Relaxed point defects in OsBeSi (Ama2)

Each is one defect in a periodic cell, named by the atoms that it adds and removes. Nearby atoms may have rearranged, and its site needn't be the most stable one. Unless it was free, the lattice is the bulk crystal's, which may come from another functional.

One interstitial H atom (Be12HOs12Si12), relaxed in r2SCAN with the lattice free:
37
Lattice="0.0105 0.005 -7.4999 0.0087 -6.5348 -3.7456 -8.3787 0.0044 0.0116" pbc="T T T"
Os -4.196 -6.523 -11.225
Os -6.285 -5.445 -9.355
Os -2.107 -3.257 -9.348
Be -4.188 -6.524 -8.732
Be 0 -6.519 -8.741
Be -8.294 -2.186 -8.632
Si -2.094 -5.44 -8.129
Si -6.266 -3.251 -8.115
Si -2.126 -1.086 -8.088
Os -4.193 -4.356 -7.479
Os -0.002 -4.337 -7.489
Os -0.012 0.005 -7.491
Be -6.28 -5.41 -6.87
Be -2.105 -3.276 -6.873
Be -6.296 -1.066 -6.87
Si -8.346 -6.471 -6.281
Si -4.221 -6.519 -6.278
Si -4.209 -2.17 -6.294
Si -0.01 -2.169 -6.282
Os -2.105 -5.444 -5.612
Os -6.297 -3.262 -5.601
Os -2.104 -1.077 -5.605
Be -4.207 -4.354 -4.991
Be -0.014 -4.344 -4.989
Si -6.298 -5.418 -4.364
Si -2.124 -3.288 -4.399
Si -6.287 -1.066 -4.376
Os -4.203 -2.176 -3.73
Os -0.012 -2.153 -3.734
Be -2.209 -0.999 -3.212
Be -2.11 -5.456 -3.126
Be -6.299 -3.243 -3.116
Si -4.212 -4.353 -2.547
Si -0.005 -4.375 -2.545
H -1.101 -1.873 -2.381
Os -6.306 -1.088 -1.855
Be -4.208 -2.169 -1.243
